Relaxed structures from a DFT study of gaseous Zn(CF3); name: (trifluoromethyl)zinc

They can include metastable forms and fragments. An ion may have rearranged or come apart. Learned potentials proposed many of the starting structures.

The neutral form of Zn(CF3) (1 C, 3 F and 1 Zn atoms, doublet), relaxed in ωB97X-D3(BJ):
5
pbc="F F F"
Zn 0.308 -1.063 1.645
F -0.521 -0.689 -1.103
C -0.017 0.057 -0.089
F -0.893 1.074 0.108
F 1.123 0.621 -0.561

The cation of Zn(CF3) (1 C, 3 F and 1 Zn atoms, charge +1, singlet), relaxed in ωB97X-D3(BJ):
5
pbc="F F F"
Zn 0.264 -1.097 1.548
F -0.479 -0.668 -1.107
C -0.025 0.104 -0.147
F -0.897 1.033 0.17
F 1.137 0.628 -0.464

The anion of Zn(CF3) (1 C, 3 F and 1 Zn atoms, charge -1, singlet), relaxed in ωB97X-D3(BJ):
5
pbc="F F F"
Zn 0.35 -1.195 1.82
F -0.54 -0.643 -1.171
C -0.015 0.052 -0.08
F -0.906 1.117 0.058
F 1.111 0.669 -0.628
